Relaxed crystal structures

Ti3Pt (Pm-3n), no spin, relaxed in r2SCAN:
{"group": "Pm-3n", "cell": {"a": 5.022}, "sites": [["Ti", "6c", 0.25, 0, 0.5], ["Pt", "2a", 0, 0, 0]]}

WRh8 (I4/mmm), relaxed in r2SCAN:
{"group": "I4/mmm", "cell": {"a": 8.101, "c": 3.814}, "sites": [["W", "2a", 0, 0, 0], ["Rh", "8h", 0.3375, 0.3375, 0], ["Rh", "8i", 0.3313, 0, 0]]}

SrIr2Al3 (Cmcm), relaxed in r2SCAN:
{"group": "Cmcm", "cell": {"a": 10.333, "b": 7.848, "c": 5.616}, "sites": [["Sr", "4c", 0, 0.1532, 0.25], ["Ir", "8e", 0.3022, 0, 0], ["Al", "4c", 0, 0.5606, 0.25], ["Al", "8g", 0.1997, 0.7763, 0.25]]}

SrIr2Al3 (P6/mmm), relaxed in r2SCAN:
{"group": "P6/mmm", "cell": {"a": 5.667, "c": 3.951}, "sites": [["Sr", "1a", 0, 0, 0], ["Ir", "2c", "1/3", "2/3", 0], ["Al", "3g", 0.5, 0, 0.5]]}

Pr2Ga (Pnma), relaxed in r2SCAN:
{"group": "Pnma", "cell": {"a": 6.795, "b": 5.227, "c": 9.78}, "sites": [["Pr", "4c", 0.0078, 0.25, 0.1916], ["Pr", "4c", 0.1874, 0.25, 0.5839], ["Ga", "4c", 0.217, 0.25, 0.9024]]}
